Relaxed surfaces of ZnAl7Sc3Ge (Cmcm)

Miller indices refer to the conventional cell with roughly a = 4.0 Å, b = 50.4 Å, c = 4.0 Å. A slab's termination, or an adsorbate's site, needn't be the most stable one. Unless it was free, the lattice is the bulk crystal's, which may come from another functional.

A (010) slab (14 Al, 2 Ge, 6 Sc and 2 Zn atoms), relaxed in r2SCAN:
24
Lattice="4.0358 0 0 0 4.0266 0 0 0 37.7102" pbc="T T F"
Sc 0 1.007 7.632
Ge 2.018 3.02 7.649
Al 2.018 1.007 9.697
Al 0 3.02 9.699
Sc 0 1.007 11.705
Al 2.018 3.02 11.752
Al 2.018 1.007 13.782
Al 0 3.02 13.787
Sc 0 1.007 15.814
Al 2.018 3.02 15.879
Al 2.018 1.007 17.894
Zn 0 3.02 17.932
Zn 0 1.007 19.778
Al 2.018 3.02 19.816
Al 2.018 1.007 21.831
Sc 0 3.02 21.896
Al 0 1.007 23.923
Al 2.018 3.02 23.928
Al 2.018 1.007 25.958
Sc 0 3.02 26.006
Al 0 1.007 28.012
Al 2.018 3.02 28.013
Ge 2.018 1.007 30.062
Sc 0 3.02 30.078

A (1 13 1) slab (70 Al, 10 Ge, 30 Sc and 10 Zn atoms), relaxed in r2SCAN:
120
Lattice="5.701 0 0 1.4674 31.3269 0 0 0 24.9432" pbc="T T F"
Al 2.199 25.214 7.429
Al 4.977 25.214 7.436
Ge 3.585 22.848 7.542
Al 6.44 27.832 7.472
Al 5.045 30.247 7.519
Al 2.148 30.262 7.546
Sc 6.438 22.685 7.62
Sc 3.592 27.745 7.612
Sc 4.986 1.449 7.818
Al 2.138 1.618 7.803
Al 3.608 8.831 7.845
Al 0.749 3.913 7.86
Al 5.042 6.274 7.857
Al 2.183 11.253 7.853
Al 5.022 11.254 7.851
Al 0.747 13.76 7.933
Zn 3.607 4.045 7.991
Zn 2.103 6.226 7.964
Sc 0.754 8.756 8.003
Al 2.143 16.232 8.029
Al 5.047 16.232 8.029
Sc 3.596 13.734 8.1
Ge 3.593 18.433 8.146
Sc 6.444 18.714 8.525
Sc 3.589 20.816 9.675
Ge 6.437 21.082 9.861
Al 2.204 23.539 9.873
Al 4.974 23.535 9.875
Al 3.586 26.026 9.889
Sc 6.438 26.018 9.92
Al 2.15 28.548 9.926
Al 5.042 28.559 9.924
Sc 3.609 31.046 10.015
Al 6.459 31.017 10.017
Al 3.592 2.217 10.19
Zn 0.72 2.251 10.228
Al 2.149 4.574 10.246
Zn 5.025 4.549 10.25
Al 0.739 7.038 10.28
Sc 3.595 7.074 10.294
Al 2.18 9.587 10.305
Al 4.997 9.594 10.295
Al 3.595 12.025 10.334
Sc 0.744 12.083 10.413
Al 2.161 14.564 10.413
Al 5.027 14.564 10.414
Ge 6.442 16.872 10.502
Sc 3.59 17.172 10.704
Sc 6.437 19.2 12.021
Ge 3.587 19.47 12.197
Al 2.167 21.819 12.179
Al 5.006 21.82 12.182
Sc 3.586 24.321 12.246
Al 6.435 24.34 12.25
Al 2.163 26.829 12.282
Al 5.012 26.825 12.278
Al 3.59 29.349 12.335
Sc 6.437 29.318 12.306
Al 0.706 0.497 12.392
Zn 3.547 0.523 12.468
Zn 2.167 2.849 12.475
Al 5.008 2.874 12.551
Al 3.591 5.35 12.608
Sc 0.744 5.381 12.637
Al 2.169 7.873 12.666
Al 5.018 7.869 12.661
Al 0.747 10.359 12.693
Sc 3.596 10.378 12.697
Ge 3.594 15.229 12.746
Al 2.176 12.879 12.761
Al 5.014 12.879 12.764
Sc 0.744 15.498 12.922
Sc 3.591 17.527 14.239
Ge 6.44 17.827 14.441
Al 2.155 20.134 14.53
Al 5.021 20.134 14.531
Sc 6.438 22.616 14.53
Al 3.587 22.674 14.609
Al 2.185 25.104 14.648
Al 5.001 25.112 14.639
Sc 3.587 27.625 14.649
Zn 4.994 1.121 14.715
Al 6.442 27.661 14.663
Zn 2.157 30.15 14.693
Al 5.033 30.124 14.698
Al 2.122 1.155 14.753
Al 0.722 3.681 14.926
Sc 3.573 3.653 14.928
Al 2.14 6.14 15.019
Al 5.031 6.151 15.017
Sc 0.743 8.681 15.023
Al 3.595 8.673 15.055
Al 2.208 11.163 15.068
Al 4.977 11.16 15.07
Ge 0.744 13.617 15.083
Sc 3.593 13.883 15.268
Sc 6.438 15.985 16.418
Ge 3.588 16.265 16.798
Sc 3.585 20.964 16.843
Al 2.135 18.467 16.914
Al 5.039 18.467 16.914
Sc 6.427 25.943 16.94
Al 6.435 20.939 17.01
Zn 5.078 28.473 16.979
Zn 3.574 30.654 16.953
Al 3.576 1.754 17.14
Sc 0.728 1.922 17.125
Al 2.16 23.445 17.092
Al 4.998 23.445 17.09
Al 3.573 25.868 17.098
Al 2.139 28.425 17.086
Al 6.432 30.785 17.083
Sc 3.589 6.953 17.332
Sc 0.743 12.013 17.324
Al 5.033 4.436 17.397
Al 2.136 4.452 17.425
Ge 3.596 11.851 17.401
Al 0.742 6.866 17.471
Al 2.205 9.485 17.507
Al 4.982 9.485 17.514
